Relaxed surfaces of TaHfC2 (P4/nmm)

Miller indices refer to the conventional cell with roughly a = 3.2 Å, c = 9.1 Å. A slab's termination, or an adsorbate's site, needn't be the most stable one. Unless it was free, the lattice is the bulk crystal's, which may come from another functional.

A (110) slab (16 C, 8 Hf and 8 Ta atoms), relaxed in RPBE:
32
Lattice="4.5828 0 0 0 9.1517 0 0 0 21.8742" pbc="T T F"
C 2.291 3.363 7.4
C 0 5.789 7.4
C 0 1.089 7.53
Hf 0 3.397 7.515
Hf 2.291 5.754 7.515
C 2.291 8.063 7.53
Ta 2.291 1.119 7.705
Ta 0 8.033 7.705
C 0 3.396 9.74
C 2.291 5.756 9.74
C 2.291 1.116 9.776
Hf 2.291 3.453 9.802
Hf 0 5.699 9.802
C 0 8.036 9.776
Ta 0 1.185 9.869
Ta 2.291 7.967 9.869
Ta 2.291 1.185 12.005
Ta 0 7.967 12.005
C 0 1.116 12.098
C 2.291 3.396 12.134
Hf 0 3.453 12.073
Hf 2.291 5.699 12.073
C 0 5.756 12.134
C 2.291 8.036 12.098
Ta 0 1.119 14.169
Ta 2.291 8.033 14.169
C 2.291 1.089 14.345
C 0 8.063 14.345
Hf 2.291 3.397 14.359
Hf 0 5.754 14.359
C 0 3.363 14.474
C 2.291 5.789 14.474

A (110) slab with H added as an adsorbate (32 C, 1 H, 16 Hf and 16 Ta atoms), relaxed in RPBE with the first 32 atoms held:
65
Lattice="-9.1656 0 0 -4.5828 -9.1517 0 0 0 21.8742" pbc="T T F"
C -11.457 -5.789 6.15
C -6.874 -5.789 6.15
C -9.166 -3.363 6.15
C -4.583 -3.363 6.15
C -9.166 -8.063 6.28
C -4.583 -8.063 6.28
Hf -9.166 -5.754 6.265
Hf -4.583 -5.754 6.265
Hf -6.874 -3.397 6.265
Hf -2.291 -3.397 6.265
C -6.874 -1.089 6.28
C -2.291 -1.089 6.28
Ta -11.457 -8.033 6.455
Ta -6.874 -8.033 6.455
Ta -9.166 -1.119 6.455
Ta -4.583 -1.119 6.455
C -11.457 -8.036 8.526
C -6.874 -8.036 8.526
C -9.166 -5.756 8.49
C -4.583 -5.756 8.49
C -6.874 -3.396 8.49
C -2.291 -3.396 8.49
C -9.166 -1.116 8.526
C -4.583 -1.116 8.526
Ta -9.166 -7.967 8.619
Ta -4.583 -7.967 8.619
Hf -11.457 -5.699 8.552
Hf -6.874 -5.699 8.552
Hf -9.166 -3.453 8.552
Hf -4.583 -3.453 8.552
Ta -6.874 -1.185 8.619
Ta -2.291 -1.185 8.619
Ta -11.457 -7.988 10.748
C -9.166 -8.036 10.843
Ta -6.875 -7.981 10.752
C -4.583 -8.036 10.843
Hf -9.161 -5.706 10.821
Hf -4.587 -5.706 10.821
Hf -2.291 -3.453 10.833
Hf -6.874 -3.449 10.813
Ta -9.166 -1.168 10.755
Ta -4.583 -1.168 10.756
C -6.874 -1.116 10.845
C -2.292 -1.114 10.849
C -11.457 -5.756 10.887
C -6.874 -5.757 10.88
C -9.169 -3.398 10.892
C -4.579 -3.398 10.892
Ta -9.17 -8.034 12.913
Ta -4.579 -8.034 12.913
Ta -6.874 -1.112 12.912
Ta -2.292 -1.057 12.905
C -11.457 -8.062 13.096
C -6.875 -8.056 13.097
Hf -11.457 -5.806 13.088
Hf -6.875 -5.759 13.106
Hf -9.122 -3.397 13.091
Hf -4.627 -3.398 13.091
C -9.162 -1.084 13.099
C -4.588 -1.084 13.1
C -9.166 -5.79 13.215
C -4.584 -5.79 13.215
C -6.874 -3.372 13.216
C -2.292 -3.359 13.303
H -2.284 -3.616 14.402
